Relaxed structures: Im-3m V(110) on C2/c Cu6Sn5(100)

12 cells of V(110) on 1 of Cu6Sn5(100), with [1-12] along [010]; the film is strained by −0.8% and −4.8% in the plane and +4.1% along its normal. The learned potential PET-MAD placed the film on the substrate, for up to three pairs of terminations. DFT then relaxed up to 6 Å on each side of the interface, with the rest of the substrate held and the rest of the film rigid, and the same atoms of each slab alone.

The interface (Cu36Sn30V72), relaxed in r2SCAN+rVV10:
138
Lattice="7.2367 0 0 0 9.8239 0 0 0 40.96" pbc="T T F"
Sn 4.704 1.165 6.732
Sn 2.517 6.07 6.736
Cu 3.947 3.731 6.803
Cu 3.28 8.64 6.803
Sn 6.374 4.41 7.446
Sn 0.853 9.327 7.445
Cu 7.101 1.897 7.809
Cu 0.128 6.81 7.807
Sn 4.831 7.585 8.548
Sn 2.405 2.675 8.553
Cu 3.351 0.115 8.88
Cu 3.882 5.029 8.881
Sn 5.718 0.816 9.797
Cu 0.048 3.306 9.844
Sn 1.518 5.736 9.799
Cu 7.185 8.218 9.844
Cu 1.111 0.79 9.893
Cu 6.124 5.702 9.894
Cu 3.395 1.439 11.001
Sn 4.825 3.691 11.007
Cu 3.841 6.352 10.999
Sn 2.413 8.604 11.006
Cu 0.027 4.661 11.945
Cu 7.21 9.573 11.945
Sn 1.123 2.227 12.165
Sn 6.113 7.139 12.165
Sn 4.742 0.231 12.95
Sn 2.495 5.144 12.95
Cu 3.591 2.709 13.169
Cu 3.646 7.621 13.169
Sn 6.066 3.627 14.095
Sn 1.171 8.539 14.095
Cu 7.058 1.012 14.164
Cu 0.179 5.924 14.164
Sn 2.182 1.638 15.262
Cu 4.794 1.638 15.262
Cu 3.618 4.094 15.262
Cu 2.443 6.55 15.262
Sn 5.054 6.55 15.262
Cu 3.618 9.006 15.262
Cu 7.058 2.265 16.361
Sn 1.171 4.561 16.43
Cu 0.179 7.176 16.361
Sn 6.066 9.473 16.43
Cu 3.546 0.612 17.282
Cu 3.613 5.534 17.281
Sn 4.822 3.154 17.452
Sn 2.424 8.029 17.546
Sn 6.129 5.938 18.414
Sn 1.1 1.059 18.539
Cu 7.126 3.452 18.718
Cu 0.037 8.386 18.738
Cu 3.584 2 19.304
Sn 2.294 4.471 19.311
Sn 4.81 9.311 19.326
Cu 3.787 6.803 19.382
Sn 5.588 2.368 20.987
Sn 0.927 7.017 21.002
Cu 0.35 4.496 21.129
Cu 0.156 9.6 21.1
Cu 0.841 2.149 21.215
Sn 2.9 0.702 21.326
Sn 4.857 5.362 21.265
Cu 5.634 7.877 21.331
Cu 3.092 3.402 21.498
Cu 3.239 7.971 21.471
V 1.899 5.181 23.309
V 6.749 5.965 23.341
V 6.635 1.053 23.387
V 6.704 3.519 23.407
V 4.277 1.859 23.538
V 6.739 8.43 23.497
V 4.3 9.277 23.482
V 1.694 0.148 23.554
V 1.816 2.696 23.562
V 4.382 6.85 23.573
V 1.923 7.582 23.605
V 4.297 4.282 23.663
V 5.474 0.237 25.64
V 0.636 1.904 25.634
V 5.488 2.687 25.641
V 0.657 4.347 25.576
V 5.508 5.154 25.641
V 3.088 5.968 25.635
V 0.684 6.765 25.625
V 3.042 1.04 25.668
V 3.058 3.496 25.659
V 5.511 7.619 25.652
V 3.092 8.425 25.667
V 0.646 9.241 25.672
V 1.868 0.232 27.824
V 6.69 1.079 27.804
V 4.277 1.874 27.841
V 1.862 2.715 27.814
V 6.679 3.515 27.806
V 4.265 4.329 27.82
V 1.871 5.148 27.81
V 6.71 5.949 27.793
V 4.294 6.784 27.829
V 1.877 7.576 27.826
V 6.681 8.42 27.804
V 4.27 9.249 27.823
V 5.485 0.236 30.005
V 3.073 1.054 30.005
V 0.66 1.873 30.005
V 5.485 2.692 30.005
V 3.073 3.51 30.005
V 0.66 4.329 30.005
V 5.485 5.148 30.005
V 3.073 5.966 30.005
V 0.66 6.785 30.005
V 5.485 7.604 30.005
V 3.073 8.422 30.005
V 0.66 9.241 30.005
V 1.865 0.232 32.194
V 6.69 1.051 32.194
V 4.277 1.87 32.194
V 1.865 2.688 32.194
V 6.69 3.507 32.194
V 4.277 4.326 32.194
V 1.865 5.144 32.194
V 6.69 5.963 32.194
V 4.277 6.782 32.194
V 1.865 7.6 32.194
V 6.69 8.419 32.194
V 4.277 9.238 32.194
V 5.484 0.228 34.251
V 3.072 1.046 34.251
V 0.66 1.865 34.251
V 5.484 2.683 34.251
V 3.072 3.502 34.251
V 0.66 4.321 34.251
V 5.484 5.139 34.251
V 3.072 5.958 34.251
V 0.66 6.777 34.251
V 5.484 7.595 34.251
V 3.072 8.414 34.251
V 0.66 9.233 34.251

The strained slab of Im-3m V(110) alone (V72), relaxed in r2SCAN+rVV10:
72
Lattice="7.2367 0 0 0 9.8239 0 0 0 24" pbc="T T F"
V 1.845 0.234 6.676
V 6.671 1.053 6.676
V 4.259 1.869 6.675
V 1.847 2.69 6.675
V 6.671 3.507 6.675
V 4.258 4.325 6.676
V 1.846 5.146 6.675
V 6.67 5.963 6.677
V 4.257 6.787 6.676
V 1.845 7.602 6.676
V 6.669 8.423 6.676
V 4.256 9.242 6.675
V 5.465 0.235 8.744
V 3.052 1.053 8.743
V 0.641 1.872 8.743
V 5.465 2.69 8.743
V 3.053 3.509 8.742
V 0.64 4.328 8.742
V 5.464 5.147 8.741
V 3.053 5.966 8.741
V 0.64 6.784 8.741
V 5.464 7.604 8.741
V 3.052 8.422 8.743
V 0.64 9.24 8.743
V 1.847 0.236 10.903
V 6.671 1.055 10.903
V 4.259 1.874 10.903
V 1.847 2.693 10.902
V 6.671 3.511 10.902
V 4.259 4.33 10.901
V 1.847 5.149 10.901
V 6.671 5.966 10.901
V 4.259 6.785 10.901
V 1.846 7.603 10.902
V 6.671 8.422 10.902
V 4.258 9.242 10.903
V 5.465 0.237 13.089
V 3.053 1.056 13.089
V 0.64 1.874 13.089
V 5.465 2.693 13.089
V 3.053 3.512 13.089
V 0.64 4.33 13.089
V 5.465 5.149 13.089
V 3.053 5.968 13.089
V 0.64 6.786 13.089
V 5.465 7.605 13.089
V 3.053 8.424 13.089
V 0.64 9.242 13.089
V 1.845 0.234 15.278
V 6.67 1.052 15.278
V 4.257 1.871 15.278
V 1.845 2.69 15.278
V 6.67 3.508 15.278
V 4.257 4.327 15.278
V 1.845 5.146 15.278
V 6.67 5.964 15.278
V 4.257 6.783 15.278
V 1.845 7.602 15.278
V 6.67 8.42 15.278
V 4.257 9.239 15.278
V 5.464 0.229 17.336
V 3.052 1.048 17.336
V 0.64 1.866 17.336
V 5.464 2.685 17.336
V 3.052 3.504 17.336
V 0.64 4.322 17.336
V 5.464 5.141 17.336
V 3.052 5.96 17.336
V 0.64 6.778 17.336
V 5.464 7.597 17.336
V 3.052 8.416 17.336
V 0.64 9.234 17.336

The interface (Cu36Sn30V72), relaxed in r2SCAN+rVV10:
138
Lattice="7.2367 0 0 0 9.8239 0 0 0 40.96" pbc="T T F"
Sn 6.235 1.879 6.622
Sn 1.001 6.79 6.618
Cu 0.126 4.213 6.946
Cu 7.111 9.12 6.948
Sn 4.963 4.848 7.718
Sn 2.27 9.757 7.717
Cu 4.841 0.044 7.891
Cu 3.761 2.361 7.894
Cu 2.394 4.956 7.891
Cu 3.477 7.271 7.896
Sn 1.247 2.819 8.888
Sn 5.989 7.73 8.887
Cu 7.097 0.613 9.008
Cu 0.14 5.525 9.008
Cu 3.629 3.85 9.927
Cu 3.606 8.762 9.928
Sn 4.806 1.417 10.189
Sn 2.433 6.328 10.189
Sn 6.087 4.31 10.902
Sn 1.151 9.222 10.902
Cu 0.021 1.913 11.156
Cu 7.216 6.828 11.154
Cu 3.44 0.194 12.135
Sn 2.448 2.809 12.066
Cu 3.797 5.106 12.135
Sn 4.789 7.721 12.066
Cu 1.175 0.82 13.233
Sn 5.801 0.82 13.233
Cu 0 3.276 13.233
Sn 1.436 5.732 13.233
Cu 6.062 5.732 13.233
Cu 0 8.188 13.233
Cu 3.44 1.447 14.331
Cu 3.797 6.359 14.331
Sn 4.789 3.743 14.4
Sn 2.448 8.655 14.4
Cu 0.027 4.661 15.326
Cu 7.21 9.573 15.326
Sn 1.123 2.227 15.546
Sn 6.113 7.139 15.546
Sn 4.742 0.231 16.331
Sn 2.495 5.144 16.331
Cu 3.591 2.709 16.55
Cu 3.646 7.621 16.55
Cu 6.998 1.073 17.432
Sn 6.012 3.715 17.434
Sn 1.236 8.551 17.406
Cu 0.221 5.938 17.476
Sn 2.175 1.52 18.56
Sn 5.053 6.43 18.62
Cu 4.761 1.768 18.656
Cu 2.457 6.442 18.693
Cu 3.552 4.03 18.792
Cu 3.526 8.908 18.796
Sn 6.031 9.487 19.421
Cu 7.104 2.457 19.487
Cu 0.269 7.299 19.518
Sn 1.348 4.635 20.291
Sn 2.352 7.841 21.107
Sn 4.352 2.547 21.156
Cu 3.754 5.213 21.184
Sn 1.14 1.181 21.42
Sn 6.175 6.258 21.414
Cu 4.282 9.626 21.396
Cu 6.747 3.509 21.689
Cu 6.922 8.779 21.651
V 2.931 3.892 23.412
V 5.591 0.685 23.456
V 3.133 1.415 23.467
V 2.95 6.374 23.496
V 0.542 4.833 23.593
V 0.607 7.189 23.56
V 5.38 8.032 23.605
V 3.088 8.839 23.589
V 5.384 3.043 23.731
V 5.212 5.386 23.655
V 0.714 2.424 23.801
V 0.748 9.653 23.777
V 1.783 5.57 25.728
V 6.593 6.357 25.748
V 4.218 7.206 25.727
V 6.657 8.809 25.737
V 4.264 9.665 25.712
V 1.861 0.649 25.773
V 6.671 1.475 25.767
V 4.238 2.267 25.758
V 1.836 3.145 25.777
V 6.623 3.943 25.799
V 4.172 4.717 25.757
V 1.839 7.984 25.751
V 5.465 0.637 27.922
V 3.045 1.439 27.905
V 0.613 2.295 27.945
V 5.424 3.087 27.948
V 2.996 3.929 27.912
V 0.593 4.773 27.939
V 5.43 5.562 27.938
V 3.017 6.406 27.903
V 0.601 7.202 27.948
V 5.435 8.02 27.913
V 3.022 8.825 27.923
V 0.615 9.639 27.934
V 1.812 0.646 30.115
V 6.637 1.464 30.115
V 4.225 2.283 30.115
V 1.812 3.102 30.115
V 6.637 3.92 30.115
V 4.225 4.739 30.115
V 1.812 5.558 30.115
V 6.637 6.376 30.115
V 4.225 7.195 30.115
V 1.812 8.014 30.115
V 6.637 8.832 30.115
V 4.225 9.651 30.115
V 5.43 0.642 32.304
V 3.017 1.461 32.304
V 0.605 2.28 32.304
V 5.43 3.098 32.304
V 3.017 3.917 32.304
V 0.605 4.736 32.304
V 5.43 5.554 32.304
V 3.017 6.373 32.304
V 0.605 7.192 32.304
V 5.43 8.01 32.304
V 3.017 8.829 32.304
V 0.605 9.648 32.304
V 1.812 0.637 34.361
V 6.636 1.456 34.361
V 4.224 2.275 34.361
V 1.812 3.094 34.361
V 6.636 3.912 34.361
V 4.224 4.731 34.361
V 1.812 5.55 34.361
V 6.636 6.368 34.361
V 4.224 7.187 34.361
V 1.812 8.005 34.361
V 6.636 8.824 34.361
V 4.224 9.643 34.361

The interface (Cu36Sn30V72), relaxed in r2SCAN+rVV10:
138
Lattice="7.2367 0 0 0 9.8239 0 0 0 40.96" pbc="T T F"
Sn 6.291 4.274 6.588
Sn 0.934 9.192 6.585
Cu 0.19 1.898 6.894
Cu 7.044 6.812 6.891
Sn 2.65 2.724 7.544
Sn 4.585 7.64 7.544
Cu 3.293 0.071 7.829
Cu 3.943 4.985 7.827
Sn 5.764 0.724 8.6
Sn 1.47 5.638 8.594
Cu 0.103 3.275 8.926
Cu 7.133 8.185 8.927
Cu 1.169 0.83 8.958
Cu 6.066 5.744 8.957
Cu 3.475 1.439 9.939
Cu 3.76 6.348 9.939
Sn 4.862 3.676 10.002
Sn 2.376 8.586 10.001
Cu 0.068 4.696 10.959
Cu 7.169 9.605 10.96
Sn 1.151 2.243 11.175
Sn 6.087 7.153 11.175
Sn 4.742 0.231 11.938
Sn 2.495 5.144 11.938
Cu 3.591 2.709 12.157
Cu 3.646 7.621 12.157
Sn 6.066 3.627 13.083
Sn 1.171 8.539 13.083
Cu 7.058 1.012 13.152
Cu 0.179 5.924 13.152
Sn 2.182 1.638 14.251
Cu 4.794 1.638 14.251
Cu 3.618 4.094 14.251
Cu 2.443 6.55 14.251
Sn 5.054 6.55 14.251
Cu 3.618 9.006 14.251
Cu 7.058 2.265 15.349
Cu 0.179 7.176 15.349
Sn 1.171 4.561 15.418
Sn 6.066 9.473 15.418
Cu 3.591 0.567 16.344
Cu 3.646 5.479 16.344
Sn 4.742 3.045 16.563
Sn 2.495 7.957 16.563
Sn 1.162 1.056 17.237
Sn 6.056 6.027 17.284
Cu 7.18 3.576 17.484
Cu 0.049 8.425 17.572
Sn 2.474 4.399 18.426
Sn 4.793 9.306 18.5
Cu 3.399 1.765 18.648
Cu 3.672 6.721 18.691
Sn 5.743 2.561 19.45
Cu 0.127 0.174 19.477
Cu 1.133 2.462 19.492
Cu 7.235 5.031 19.48
Cu 5.959 7.23 19.589
Sn 1.442 7.514 19.926
Sn 2.397 0.615 21.058
Sn 4.488 5.291 21.061
Cu 3.806 7.927 21.202
Cu 4.204 2.64 21.5
Sn 1.306 4.004 21.533
Sn 6.237 9.011 21.518
Cu 6.94 1.742 21.609
Cu 6.993 6.261 21.65
V 2.908 6.669 23.431
V 5.589 3.512 23.516
V 3.181 4.248 23.541
V 2.911 9.163 23.523
V 0.585 0.184 23.619
V 5.342 1.027 23.596
V 3.013 1.814 23.596
V 5.405 5.928 23.668
V 0.501 7.634 23.687
V 0.667 2.623 23.823
V 0.709 5.213 23.847
V 5.174 8.24 23.76
V 4.231 2.648 25.735
V 4.169 0.186 25.755
V 1.801 0.975 25.787
V 6.609 1.794 25.773
V 1.837 3.451 25.824
V 6.64 4.284 25.809
V 4.229 5.078 25.781
V 1.82 5.947 25.818
V 6.601 6.746 25.83
V 4.136 7.524 25.801
V 1.744 8.377 25.79
V 6.554 9.172 25.808
V 5.387 1 27.946
V 2.968 6.729 27.949
V 0.554 0.187 27.989
V 2.989 1.808 27.954
V 0.588 2.619 27.982
V 5.434 3.441 27.957
V 3.013 4.245 27.954
V 0.579 5.088 27.981
V 5.397 5.885 27.972
V 0.567 7.577 27.985
V 5.398 8.365 27.982
V 2.978 9.208 27.951
V 4.193 0.173 30.153
V 1.781 0.992 30.153
V 6.605 1.811 30.153
V 4.193 2.629 30.153
V 1.781 3.448 30.153
V 6.605 4.266 30.153
V 4.193 5.085 30.153
V 1.781 5.904 30.153
V 6.605 6.722 30.153
V 4.193 7.541 30.153
V 1.781 8.36 30.153
V 6.605 9.178 30.153
V 0.573 0.17 32.342
V 5.398 0.989 32.342
V 2.986 1.807 32.342
V 0.573 2.626 32.342
V 5.398 3.445 32.342
V 2.986 4.263 32.342
V 0.573 5.082 32.342
V 5.398 5.901 32.342
V 2.986 6.719 32.342
V 0.573 7.538 32.342
V 5.398 8.357 32.342
V 2.986 9.175 32.342
V 4.193 0.165 34.4
V 1.78 0.984 34.4
V 6.605 1.802 34.4
V 4.193 2.621 34.4
V 1.78 3.44 34.4
V 6.605 4.258 34.4
V 4.193 5.077 34.4
V 1.78 5.896 34.4
V 6.605 6.714 34.4
V 4.193 7.533 34.4
V 1.78 8.352 34.4
V 6.605 9.17 34.4
